Relaxed structures: CdTe/Cd0.6875Mg0.3125Te on Cd0.6875Mg0.3125Te(001)

Each layer is strained to the substrate's lattice, and an alloy is one quasirandom cell.

Bulk CdTe, strained in its (001) plane (CdTe), relaxed in r2SCAN+rVV10:
{"group": "I-4m2", "cell": {"a": 4.599, "c": 6.56}, "sites": [["Cd", "2a", 0, 0, 0], ["Te", "2d", 0, 0.5, 0.75]]}

Bulk Cd0.6875Mg0.3125Te, strained in its (001) plane (11 Cd, 5 Mg and 16 Te atoms), relaxed in r2SCAN+rVV10:
32
Lattice="9.1981 0 0 0 9.1981 0 0 0 13.0014" pbc="T T T"
Cd 0.001 4.605 0.793
Cd 4.601 4.611 0.784
Cd -0.001 9.19 0.802
Mg 4.598 9.197 0.801
Te 2.302 4.598 2.427
Te 6.899 4.6 2.43
Te 2.323 9.196 2.413
Te 6.872 9.196 2.415
Cd 2.305 2.292 4.063
Cd 6.892 2.293 4.063
Cd 2.304 6.902 4.063
Cd 6.892 6.904 4.063
Te 4.599 2.321 5.716
Te 9.196 2.299 5.696
Te 4.6 6.873 5.714
Te 9.195 6.897 5.693
Mg 4.601 4.599 7.324
Cd 9.187 4.598 7.342
Cd 4.607 9.196 7.324
Cd 9.191 9.197 7.332
Te 2.328 4.626 8.942
Te 6.898 0 8.988
Te 6.863 4.6 8.967
Te 2.301 9.172 8.962
Cd 2.312 2.305 10.564
Mg 6.895 2.305 10.558
Mg 2.305 6.893 10.569
Mg 6.893 6.894 10.564
Te -0.001 6.898 12.137
Te 4.631 2.274 12.189
Te 9.177 2.298 12.161
Te 4.599 6.934 12.162

A superlattice of the two layers (42 Cd, 6 Mg and 48 Te atoms), relaxed in r2SCAN:
96
Lattice="9.198 0 0 0 9.198 0 0 0 39.1825" pbc="T T T"
Cd 0.001 0.002 0.825
Cd 4.598 0.001 0.828
Cd 0 4.599 0.82
Cd 4.598 4.599 0.825
Te 2.299 0.001 2.467
Te 6.899 0 2.466
Te 2.298 4.599 2.465
Te 6.9 4.599 2.463
Cd 2.299 2.3 4.105
Cd 6.899 2.3 4.104
Cd 2.299 6.898 4.104
Cd 6.899 6.898 4.104
Te 0 2.3 5.744
Te 4.599 2.3 5.743
Te 0 6.899 5.744
Te 4.599 6.899 5.743
Cd 0 0 7.382
Cd 4.599 0 7.382
Cd 0 4.599 7.382
Cd 4.599 4.599 7.382
Te 2.299 0 9.023
Te 6.898 0 9.023
Te 2.299 4.599 9.021
Te 6.898 4.599 9.022
Cd 2.299 2.3 10.661
Cd 6.899 2.3 10.661
Cd 2.299 6.898 10.661
Cd 6.899 6.898 10.661
Te 0 2.302 12.303
Te 4.599 2.301 12.3
Te 0 6.896 12.303
Te 4.599 6.897 12.3
Cd 0 0 13.938
Cd 4.599 0 13.936
Cd 0 4.599 13.948
Cd 4.599 4.599 13.942
Te 2.3 0.001 15.576
Te 6.898 0.001 15.576
Te 2.302 4.599 15.586
Te 6.895 4.599 15.587
Cd 2.306 2.297 17.222
Cd 6.892 2.297 17.222
Cd 2.306 6.902 17.219
Cd 6.891 6.902 17.22
Te 0 2.296 18.854
Te 4.598 2.269 18.875
Te 0 6.9 18.852
Te 4.599 6.933 18.875
Mg 4.598 0.002 20.489
Cd 0.002 4.599 20.486
Cd 4.599 4.602 20.474
Cd 0.001 9.196 20.499
Te 2.332 0 22.104
Te 6.865 0.001 22.1
Te 2.303 4.597 22.122
Te 6.896 4.596 22.118
Cd 6.889 6.903 23.747
Cd 2.308 2.292 23.758
Cd 6.889 2.292 23.754
Cd 2.308 6.903 23.754
Te 4.601 2.324 25.414
Te 9.196 2.298 25.386
Te 4.603 6.868 25.407
Te 9.194 6.899 25.378
Mg 4.605 4.598 27.016
Cd 9.188 4.601 27.029
Cd 4.609 9.193 27.014
Cd 9.19 9.195 27.021
Te 2.332 4.629 28.625
Te 2.302 9.164 28.649
Te 6.862 4.601 28.652
Te 6.898 9.196 28.678
Cd 2.313 2.304 30.24
Mg 6.892 2.308 30.231
Mg 6.889 6.891 30.242
Mg 2.308 6.889 30.251
Te 9.17 2.302 31.827
Te 4.6 6.931 31.834
Te 9.196 6.896 31.802
Te 4.634 2.27 31.862
Cd 4.602 4.609 33.456
Cd 9.197 4.607 33.462
Mg 4.599 9.191 33.464
Cd 9.195 9.191 33.462
Te 2.301 4.6 35.095
Te 6.899 4.603 35.103
Te 2.325 9.197 35.068
Te 6.87 9.195 35.074
Cd 2.3 2.291 36.723
Cd 6.897 2.291 36.725
Cd 2.3 6.907 36.726
Cd 6.897 6.908 36.733
Te 0 2.297 38.362
Te 4.598 2.298 38.368
Te 0.002 6.902 38.366
Te 4.597 6.901 38.372
